Relaxed structures from a DFT study of gaseous PhOMe; name: anisole

They can include metastable forms and fragments. An ion may have rearranged or come apart. Learned potentials proposed many of the starting structures.

The neutral form of the molecule with SMILES COc1ccccc1 (7 C, 8 H and 1 O atoms, singlet), relaxed in ωB97X-D3(BJ):
16
pbc="F F F"
C -2.682 0.047 -0.228
O -1.645 -0.897 -0.045
C -0.362 -0.433 0.015
C 0.632 -1.407 0.198
C 1.968 -1.032 0.27
C 2.338 0.314 0.161
C 1.347 1.276 -0.018
C -0.004 0.915 -0.093
H -2.569 0.591 -1.182
H -2.719 0.774 0.601
H -3.619 -0.524 -0.249
H 0.327 -2.453 0.281
H 2.735 -1.8 0.412
H 3.389 0.606 0.217
H 1.62 2.332 -0.104
H -0.757 1.691 -0.235

The cation of the molecule with SMILES COc1ccccc1 (7 C, 8 H and 1 O atoms, charge +1, doublet), relaxed in ωB97X-D3(BJ):
16
pbc="F F F"
C -2.713 0.049 -0.231
O -1.582 -0.842 -0.046
C -0.36 -0.404 0.011
C 0.643 -1.425 0.2
C 1.966 -1.068 0.274
C 2.328 0.295 0.164
C 1.342 1.305 -0.022
C 0.012 0.978 -0.099
H -2.615 0.57 -1.193
H -2.765 0.755 0.609
H -3.591 -0.606 -0.237
H 0.306 -2.462 0.279
H 2.737 -1.828 0.417
H 3.382 0.582 0.222
H 1.654 2.35 -0.104
H -0.744 1.751 -0.242

The anion of the molecule with SMILES COc1ccccc1 (7 C, 8 H and 1 O atoms, charge -1, doublet), relaxed in ωB97X-D3(BJ):
16
pbc="F F F"
C -3.951 0.746 -0.288
O -1.293 -1.04 0.112
C -0.075 -0.671 0.105
C 1.023 -1.591 0.29
C 2.351 -1.179 0.278
C 2.706 0.167 0.088
C 1.664 1.092 -0.094
C 0.33 0.702 -0.089
H -4.322 0.999 -1.287
H -4.505 1.123 0.577
H -3.033 0.148 -0.159
H 0.768 -2.646 0.443
H 3.142 -1.928 0.423
H 3.754 0.483 0.081
H 1.907 2.153 -0.245
H -0.466 1.442 -0.235

The neutral form of the molecule with SMILES [CH2]Oc1ccccc1 (7 C, 7 H and 1 O atoms, doublet), relaxed in ωB97X-D3(BJ):
15
pbc="F F F"
C 2.833 0.332 0.045
O 1.764 0.709 -0.71
C 0.506 0.273 -0.353
C -0.568 1.033 -0.826
C -1.87 0.644 -0.522
C -2.106 -0.497 0.252
C -1.026 -1.25 0.711
C 0.286 -0.876 0.41
H 3.78 0.698 -0.354
H 2.676 0.202 1.121
H -0.362 1.923 -1.425
H -2.71 1.24 -0.889
H -3.129 -0.799 0.491
H -1.2 -2.151 1.307
H 1.129 -1.483 0.745

The cation of the molecule with SMILES [CH2]Oc1ccccc1 (7 C, 7 H and 1 O atoms, charge +1, singlet), relaxed in ωB97X-D3(BJ):
15
pbc="F F F"
C 2.799 0.501 0.039
O 1.802 0.663 -0.682
C 0.469 0.229 -0.325
C -0.546 1.021 -0.84
C -1.855 0.656 -0.524
C -2.099 -0.475 0.259
C -1.042 -1.259 0.734
C 0.277 -0.913 0.442
H 3.756 0.856 -0.369
H 2.715 0.035 1.033
H -0.32 1.895 -1.455
H -2.687 1.257 -0.899
H -3.128 -0.76 0.493
H -1.243 -2.157 1.323
H 1.102 -1.549 0.773

The anion of the molecule with SMILES [CH2]Oc1ccccc1 (7 C, 7 H and 1 O atoms, charge -1, singlet), relaxed in ωB97X-D3(BJ):
15
pbc="F F F"
C 2.918 0.045 -0.069
O 1.72 0.822 -0.543
C 0.519 0.35 -0.287
C -0.598 1.059 -0.802
C -1.896 0.628 -0.553
C -2.14 -0.523 0.214
C -1.041 -1.23 0.716
C 0.27 -0.812 0.484
H 3.735 0.715 -0.413
H 2.896 0.162 1.045
H -0.404 1.954 -1.401
H -2.738 1.197 -0.965
H -3.163 -0.859 0.411
H -1.209 -2.137 1.309
H 1.132 -1.371 0.852
